Relaxed structures: P63/mmc NbSe2(0001) on I-42d SiO2(100)

11 cells of NbSe2(0001) on 3 of SiO2(100), with [5-4-10] along [011]; the film is strained by −2.4% and −4.2% in the plane and +2.1% along its normal. The learned potential PET-MAD placed the film on the substrate, for up to three pairs of terminations. DFT then relaxed up to 6 Å on each side of the interface, with the rest of the substrate held and the rest of the film rigid, and the same atoms of each slab alone.

The interface (22 Nb, 96 O, 44 Se and 48 Si atoms), relaxed in r2SCAN+rVV10:
210
Lattice="4.8856 7.2981 0 -9.7713 7.2981 0 0 0 44.8" pbc="T T F"
O -0.798 0.757 7.081
O -5.683 8.055 7.081
O -0.798 8.055 7.081
O 1.068 2.741 7.755
O -3.818 10.039 7.755
O 1.068 10.039 7.755
Si -0.168 1.635 8.139
Si -5.054 8.933 8.139
Si -0.168 8.933 8.139
Si -2.716 3.279 8.718
Si 2.17 3.279 8.718
Si -2.716 10.577 8.718
O -1.26 2.753 8.868
O -6.145 10.051 8.868
O -1.26 10.051 8.868
O 0.542 1.015 9.517
O -3.023 4.591 9.538
O 1.863 4.591 9.538
O -4.343 8.313 9.517
O 0.542 8.313 9.517
O -3.023 11.889 9.538
O -6.028 6.358 10.195
O -1.142 6.358 10.195
O 3.744 6.358 10.195
Si -7.282 5.525 10.748
Si -2.396 5.525 10.748
Si 2.49 5.525 10.748
Si -9.73 7.345 10.703
Si -4.845 7.345 10.703
Si 0.041 7.345 10.703
O -8.48 6.47 11.238
O -3.594 6.47 11.238
O 1.292 6.47 11.238
O -0.528 0.913 11.944
O -1.917 4.554 11.936
O 2.968 4.554 11.936
O -5.414 8.211 11.944
O -0.528 8.211 11.944
O -1.917 11.852 11.936
O -3.664 2.737 12.642
O 1.221 2.737 12.642
O -3.664 10.035 12.642
Si 0 1.825 13.169
Si -2.443 3.649 13.169
Si 2.443 3.649 13.169
Si -4.886 9.123 13.169
Si 0 9.123 13.169
Si -2.443 10.947 13.169
O -1.221 2.737 13.696
O -6.107 10.035 13.696
O -1.221 10.035 13.696
O 0.527 0.912 14.391
O -2.97 4.561 14.391
O 1.916 4.561 14.391
O -4.358 8.21 14.391
O 0.527 8.21 14.391
O -2.97 11.859 14.391
O -6.107 6.386 15.085
O -1.221 6.386 15.085
O 3.664 6.386 15.085
Si 0 0 15.612
Si -7.328 5.474 15.612
Si -2.443 5.474 15.612
Si 2.443 5.474 15.612
Si -4.886 7.298 15.612
Si 0 7.298 15.612
O -8.55 6.386 16.139
O -3.664 6.386 16.139
O 1.221 6.386 16.139
O -0.527 0.912 16.833
O -1.916 4.561 16.833
O 2.97 4.561 16.833
O -5.413 8.21 16.833
O -0.527 8.21 16.833
O -1.916 11.859 16.833
O -3.664 2.737 17.528
O 1.221 2.737 17.528
O -3.664 10.035 17.528
Si 0 1.825 18.055
Si -2.443 3.649 18.055
Si 2.443 3.649 18.055
Si -4.886 9.123 18.055
Si 0 9.123 18.055
Si -2.443 10.947 18.055
O -1.221 2.737 18.582
O -6.107 10.035 18.582
O -1.221 10.035 18.582
O 0.527 0.912 19.276
O -2.97 4.561 19.276
O 1.916 4.561 19.276
O -4.358 8.21 19.276
O 0.527 8.21 19.276
O -2.97 11.859 19.276
O -6.107 6.386 19.971
O -1.221 6.386 19.971
O 3.664 6.386 19.971
Si 0 0 20.498
Si -7.328 5.474 20.498
Si -2.443 5.474 20.498
Si 2.443 5.474 20.498
Si -4.886 7.298 20.498
Si 0 7.298 20.498
O -8.54 6.397 21.03
O -3.663 6.369 21.029
O 1.226 6.379 21.018
O -1.737 4.452 21.497
O 2.827 4.357 21.624
O -1.936 11.801 21.673
O -0.626 0.789 21.764
O -5.349 8.124 21.825
O -0.321 8.248 21.797
O -3.808 3.164 22.394
O -3.749 10.042 22.504
O 1.151 2.345 22.663
Si -2.399 3.852 22.83
Si 2.306 3.461 22.872
Si 0.061 9.336 22.945
Si -2.484 10.943 22.919
Si -0.273 1.677 23.07
Si -4.925 9.089 23.062
O -1.394 2.756 23.394
O -6.197 9.976 23.488
O -1.308 10.006 23.455
O -2.57 5.135 23.762
O 1.7 4.507 23.925
O -2.909 11.968 24.082
O 0.77 8.804 24.318
O -0.37 0.754 24.411
O -4.422 8.338 24.429
O -1.066 7.144 24.943
O -5.887 6.307 24.981
Si -1.894 5.695 25.145
O -5.923 12.826 25.055
Si 2.242 5.208 25.244
Si -7.284 5.57 25.297
O 1.604 6.664 25.408
Si 0.371 7.673 25.391
Si -4.609 7.138 25.498
Si -5.095 14.154 25.455
O -8.398 6.692 25.563
O -0.96 4.681 25.847
O -3.318 6.282 25.762
O 1.892 4.245 26.483
O -2.297 11.963 26.62
Se 0.821 8.207 27.745
Se 4.062 6.87 27.791
Se -1.304 2.856 27.875
Se -4.364 4.131 27.949
Se -4.853 7.504 27.884
Se -7.911 8.795 27.894
Se -5.218 10.749 27.921
Se -2.196 9.417 27.994
Se -1.743 6.132 28.086
Se 1.446 4.719 28.176
Se -2.546 12.613 28.305
Nb 0.526 2.861 29.628
Nb 0.173 6.521 29.624
Nb -8.758 7.112 29.605
Nb 2.867 8.343 29.556
Nb -0.256 9.631 29.644
Nb -6.306 12.323 29.624
Nb -2.474 4.328 29.686
Nb -5.387 5.699 29.706
Nb -2.925 7.679 29.715
Nb -6.032 8.991 29.652
Nb -3.454 10.822 29.775
Se 1.372 4.799 31.157
Se -2.61 12.777 31.24
Se 4.023 6.826 31.311
Se -1.308 2.766 31.367
Se -4.382 4.104 31.395
Se -1.688 6.119 31.367
Se -4.841 7.489 31.406
Se 0.983 8.146 31.35
Se -7.952 8.77 31.352
Se -2.124 9.416 31.422
Se -5.358 10.768 31.429
Se -0.112 1.239 34.357
Se -3.221 2.566 34.357
Se -0.556 4.556 34.357
Se -3.665 5.883 34.357
Se 2.109 6.547 34.357
Se -6.774 7.21 34.357
Se -1 7.874 34.357
Se -4.109 9.2 34.357
Se -7.218 10.527 34.357
Se -1.444 11.191 34.357
Se -4.553 12.518 34.357
Nb 0.628 3.019 36.047
Nb -2.481 4.346 36.047
Nb 3.293 5.009 36.047
Nb -5.59 5.673 36.047
Nb 0.184 6.336 36.047
Nb -8.699 7 36.047
Nb -2.925 7.663 36.047
Nb 2.849 8.326 36.047
Nb -6.034 8.99 36.047
Nb -0.26 9.653 36.047
Nb -3.369 10.98 36.047
Se -0.111 1.239 37.761
Se -3.22 2.566 37.761
Se -0.555 4.556 37.761
Se -3.664 5.883 37.761
Se 2.11 6.547 37.761
Se -6.773 7.21 37.761
Se -0.999 7.874 37.761
Se -4.108 9.201 37.761
Se -7.217 10.527 37.761
Se -1.443 11.191 37.761
Se -4.552 12.518 37.761

The strained slab of P63/mmc NbSe2(0001) alone (22 Nb and 44 Se atoms), relaxed in r2SCAN+rVV10:
66
Lattice="4.8856 7.2981 0 -9.7713 7.2981 0 0 0 23.04" pbc="T T F"
Se -1.291 2.787 6.615
Se -4.4 4.114 6.615
Se 1.374 4.777 6.615
Se -1.735 6.104 6.615
Se 4.039 6.767 6.615
Se -4.844 7.431 6.615
Se 0.93 8.095 6.615
Se -7.953 8.758 6.615
Se -2.179 9.421 6.615
Se -5.288 10.748 6.615
Se -2.623 12.739 6.615
Nb 0.637 3.006 8.327
Nb -2.472 4.333 8.327
Nb 3.302 4.997 8.327
Nb -5.581 5.66 8.327
Nb 0.193 6.324 8.327
Nb -8.69 6.987 8.327
Nb -2.916 7.651 8.327
Nb 2.858 8.314 8.327
Nb -6.025 8.978 8.327
Nb -0.251 9.641 8.327
Nb -3.36 10.968 8.327
Se -1.285 2.789 10.02
Se -4.394 4.116 10.02
Se 1.38 4.78 10.02
Se -1.729 6.107 10.02
Se 4.045 6.77 10.02
Se -4.838 7.434 10.02
Se 0.936 8.097 10.02
Se -7.947 8.761 10.02
Se -2.174 9.424 10.02
Se -5.283 10.751 10.02
Se -2.618 12.741 10.02
Se -0.107 1.26 12.998
Se -3.216 2.587 12.998
Se -0.551 4.577 12.998
Se -3.66 5.904 12.998
Se 2.114 6.567 12.998
Se -6.769 7.231 12.998
Se -0.996 7.894 12.998
Se -4.105 9.221 12.998
Se -7.214 10.548 12.998
Se -1.44 11.212 12.998
Se -4.549 12.539 12.998
Nb 0.633 3.04 14.688
Nb -2.476 4.367 14.688
Nb 3.298 5.03 14.688
Nb -5.585 5.694 14.688
Nb 0.189 6.357 14.688
Nb -8.694 7.021 14.688
Nb -2.92 7.684 14.688
Nb 2.854 8.347 14.688
Nb -6.029 9.011 14.688
Nb -0.255 9.674 14.688
Nb -3.364 11.001 14.688
Se -0.106 1.26 16.402
Se -3.215 2.587 16.402
Se -0.55 4.577 16.402
Se -3.659 5.904 16.402
Se 2.115 6.568 16.402
Se -6.768 7.231 16.402
Se -0.994 7.895 16.402
Se -4.103 9.222 16.402
Se -7.213 10.548 16.402
Se -1.439 11.212 16.402
Se -4.548 12.539 16.402
